Relaxed structures: P63/mmc PtSn(10-11) on P4/nbm BaAl2Te4(100)

4 cells of PtSn(10-11) on 2 of BaAl2Te4(100), with [1-210] along [010]; the film is strained by +3.5% and +2.9% in the plane and −2.7% along its normal. The learned potential PET-MAD placed the film on the substrate, for up to three pairs of terminations. DFT then relaxed up to 6 Å on each side of the interface, with the rest of the substrate held and the rest of the film rigid, and the same atoms of each slab alone.

The strained slab of P63/mmc PtSn(10-11) alone (32 Pt and 32 Sn atoms), relaxed in r2SCAN+rVV10:
64
Lattice="0 8.5429 0 -13.4352 0 0 0 0 23.04" pbc="T T F"
Pt -13.132 1.508 6.628
Pt -6.414 3.643 6.63
Pt -13.133 5.779 6.628
Pt -6.414 7.914 6.63
Sn -10.684 1.506 7.41
Sn -3.966 3.643 7.41
Sn -10.684 5.778 7.41
Sn -3.966 7.914 7.41
Pt -2.23 1.507 7.696
Pt -8.948 3.642 7.696
Pt -2.23 5.779 7.696
Pt -8.948 7.913 7.696
Sn -7.155 1.507 7.874
Sn -0.437 3.643 7.874
Sn -7.155 5.779 7.874
Sn -0.437 7.915 7.874
Pt -4.575 1.506 9.141
Pt -11.293 3.642 9.141
Pt -4.575 5.778 9.141
Pt -11.293 7.914 9.141
Sn -2.066 1.506 10.346
Sn -8.783 3.642 10.346
Sn -2.066 5.777 10.346
Sn -8.783 7.913 10.346
Pt -6.986 1.506 10.544
Pt -0.269 3.642 10.543
Pt -6.986 5.777 10.544
Pt -0.269 7.913 10.543
Sn -11.882 1.506 10.712
Sn -5.163 3.642 10.711
Sn -11.882 5.778 10.712
Sn -5.163 7.913 10.711
Pt -9.35 1.505 11.995
Pt -2.632 3.641 11.995
Pt -9.35 5.777 11.995
Pt -2.632 7.912 11.995
Sn -6.823 1.505 13.261
Sn -0.106 3.64 13.261
Sn -6.823 5.776 13.261
Sn -0.106 7.912 13.261
Pt -11.722 1.504 13.418
Pt -5.004 3.64 13.418
Pt -11.722 5.775 13.418
Pt -5.004 7.911 13.418
Sn -3.182 1.506 13.627
Sn -9.9 3.642 13.627
Sn -3.182 5.778 13.627
Sn -9.9 7.913 13.627
Pt -0.534 1.502 15
Pt -7.252 3.638 15
Pt -0.534 5.774 15
Pt -7.252 7.91 15
Sn -11.472 1.5 16.143
Sn -4.755 3.636 16.143
Sn -11.472 5.772 16.143
Sn -4.755 7.907 16.143
Pt -3.114 1.496 16.239
Pt -9.832 3.632 16.239
Pt -3.114 5.768 16.239
Pt -9.832 7.903 16.239
Sn -8.116 1.502 16.414
Sn -1.399 3.638 16.414
Sn -8.116 5.773 16.414
Sn -1.399 7.909 16.414

The interface (20 Al, 10 Ba, 32 Pt, 32 Sn and 40 Te atoms), relaxed in r2SCAN+rVV10:
134
Lattice="0 8.5429 0 -13.4352 0 0 0 0 46.08" pbc="T T F"
Te -11.756 2.79 6.935
Te -5.039 2.79 6.935
Te -8.393 5.761 6.934
Te -1.676 5.761 6.934
Al -10.075 4.275 8.321
Al -6.718 4.273 8.294
Al -3.358 4.275 8.321
Al -0.001 4.273 8.294
Ba -6.72 0 8.543
Ba -0.002 0 8.543
Te -8.398 2.844 9.778
Te -1.681 2.844 9.778
Te -11.755 5.702 9.778
Te -5.037 5.702 9.778
Te -11.742 1.444 11.246
Te -5.024 1.444 11.246
Te -8.409 7.101 11.243
Te -1.692 7.101 11.243
Al -10.076 0 12.668
Al -6.718 0 12.668
Al -3.359 0 12.668
Al 0 0 12.668
Ba -6.718 4.271 12.668
Ba 0 4.271 12.668
Te -8.407 1.436 14.104
Te -1.69 1.436 14.104
Te -11.745 7.107 14.104
Te -5.028 7.107 14.104
Te -11.745 2.836 15.504
Te -5.028 2.836 15.504
Te -8.407 5.707 15.504
Te -1.69 5.707 15.504
Ba -6.718 0 16.94
Ba 0 0 16.94
Al -10.076 4.271 16.94
Al -6.718 4.271 16.94
Al -3.359 4.271 16.94
Al 0 4.271 16.94
Te -8.407 2.836 18.376
Te -1.69 2.836 18.376
Te -11.745 5.707 18.376
Te -5.028 5.707 18.376
Te -11.745 1.436 19.776
Te -5.028 1.436 19.776
Te -8.407 7.107 19.776
Te -1.69 7.107 19.776
Al -10.076 0 21.211
Al -6.718 0 21.211
Al -3.359 0 21.211
Al 0 0 21.211
Ba -6.718 4.271 21.211
Ba 0 4.271 21.211
Te -8.404 1.459 22.63
Te -1.674 1.38 22.685
Te -11.754 7.116 22.666
Te -5.042 7.132 22.663
Te -11.73 2.636 23.971
Te -5.038 2.937 24.007
Te -8.482 5.84 23.991
Te -1.613 5.726 24.088
Al -10.062 4.185 25.308
Al -0.089 3.983 25.354
Al -3.359 4.344 25.446
Al -6.706 4.471 25.365
Ba -6.717 0.179 25.487
Ba -13.198 8.374 25.886
Te -1.863 2.556 26.692
Te -4.995 6.006 26.712
Te -8.302 3.01 26.855
Te -11.852 5.305 26.873
Sn -0.71 6.593 29.136
Sn -7.233 0.087 29.165
Pt -12.228 0.158 29.414
Sn -0.39 2.333 29.386
Pt -12.095 4.464 29.437
Pt -5.424 6.377 29.376
Pt -5.443 2.187 29.524
Sn -7.181 4.295 29.478
Sn -10.475 2.212 29.632
Sn -3.794 0.074 29.67
Sn -3.704 4.237 29.681
Sn -10.492 6.697 29.695
Pt -7.956 6.527 30.736
Pt -1.239 0.17 30.799
Pt -1.216 4.463 30.777
Pt -7.952 2.14 30.857
Sn -5.351 6.533 32.042
Sn -12.107 0.096 32.106
Sn -5.341 2.228 32.149
Sn -12.05 4.39 32.073
Pt -10.283 2.201 32.342
Pt -3.523 0.119 32.365
Pt -3.534 4.409 32.361
Pt -10.225 6.502 32.371
Sn -8.399 0.05 32.487
Sn -1.728 2.299 32.5
Sn -8.473 4.354 32.504
Sn -1.684 6.55 32.463
Pt -5.915 4.384 33.737
Pt -5.894 0.097 33.771
Pt -12.63 2.259 33.758
Pt -12.606 6.511 33.769
Sn -3.366 0.107 35.038
Sn -10.084 2.242 35.038
Sn -3.366 4.378 35.038
Sn -10.084 6.514 35.038
Pt -8.269 0.105 35.217
Pt -1.552 2.241 35.217
Pt -8.269 4.377 35.217
Pt -1.552 6.513 35.217
Sn -13.17 0.106 35.415
Sn -6.452 2.242 35.415
Sn -13.17 4.378 35.415
Sn -6.452 6.513 35.415
Pt -10.641 0.104 36.645
Pt -3.924 2.24 36.645
Pt -10.641 4.375 36.645
Pt -3.924 6.511 36.645
Sn -8.047 0.107 37.902
Sn -1.33 2.243 37.902
Sn -8.047 4.379 37.902
Sn -1.33 6.514 37.902
Pt -12.999 0.102 38.068
Pt -6.281 2.238 38.068
Pt -12.999 4.373 38.068
Pt -6.281 6.509 38.068
Sn -4.567 0.105 38.387
Sn -11.284 2.241 38.387
Sn -4.567 4.377 38.387
Sn -11.284 6.512 38.387
Pt -2.108 0.104 39.158
Pt -8.825 2.239 39.158
Pt -2.108 4.375 39.158
Pt -8.825 6.511 39.158

The strained slab of P63/mmc PtSn(10-11) alone (32 Pt and 32 Sn atoms), relaxed in r2SCAN+rVV10:
64
Lattice="0 8.5429 0 -13.4352 0 0 0 0 23.04" pbc="T T F"
Sn -7.136 0.126 6.61
Sn -0.417 2.261 6.611
Sn -7.136 4.398 6.609
Sn -0.417 6.533 6.611
Pt -12.137 0.125 6.808
Pt -5.419 2.262 6.807
Pt -12.137 4.397 6.808
Pt -5.419 6.534 6.807
Sn -3.76 0.126 6.879
Sn -10.477 2.261 6.88
Sn -3.76 4.397 6.88
Sn -10.477 6.532 6.88
Pt -1.258 0.126 8.03
Pt -7.974 2.262 8.03
Pt -1.257 4.397 8.03
Pt -7.975 6.533 8.03
Sn -12.051 0.125 9.41
Sn -5.334 2.261 9.409
Sn -12.05 4.396 9.409
Sn -5.333 6.532 9.409
Pt -3.533 0.125 9.616
Pt -10.25 2.26 9.616
Pt -3.533 4.396 9.616
Pt -10.25 6.532 9.616
Sn -8.438 0.125 9.76
Sn -1.721 2.261 9.76
Sn -8.438 4.397 9.76
Sn -1.721 6.533 9.76
Pt -5.903 0.126 11.047
Pt -12.621 2.261 11.047
Pt -5.903 4.397 11.047
Pt -12.621 6.533 11.047
Sn -3.37 0.126 12.31
Sn -10.087 2.262 12.31
Sn -3.37 4.397 12.31
Sn -10.087 6.533 12.31
Pt -8.273 0.125 12.489
Pt -1.555 2.261 12.489
Pt -8.273 4.396 12.489
Pt -1.555 6.532 12.489
Sn -13.173 0.126 12.687
Sn -6.455 2.261 12.687
Sn -13.173 4.397 12.687
Sn -6.455 6.533 12.687
Pt -10.644 0.123 13.917
Pt -3.927 2.259 13.917
Pt -10.644 4.395 13.917
Pt -3.927 6.531 13.917
Sn -8.05 0.127 15.174
Sn -1.333 2.263 15.174
Sn -8.05 4.398 15.174
Sn -1.333 6.534 15.174
Pt -13.002 0.121 15.339
Pt -6.284 2.257 15.339
Pt -13.002 4.393 15.339
Pt -6.284 6.529 15.339
Sn -4.57 0.125 15.658
Sn -11.287 2.26 15.658
Sn -4.57 4.396 15.658
Sn -11.287 6.532 15.658
Pt -2.111 0.123 16.429
Pt -8.829 2.259 16.429
Pt -2.111 4.395 16.429
Pt -8.829 6.53 16.429
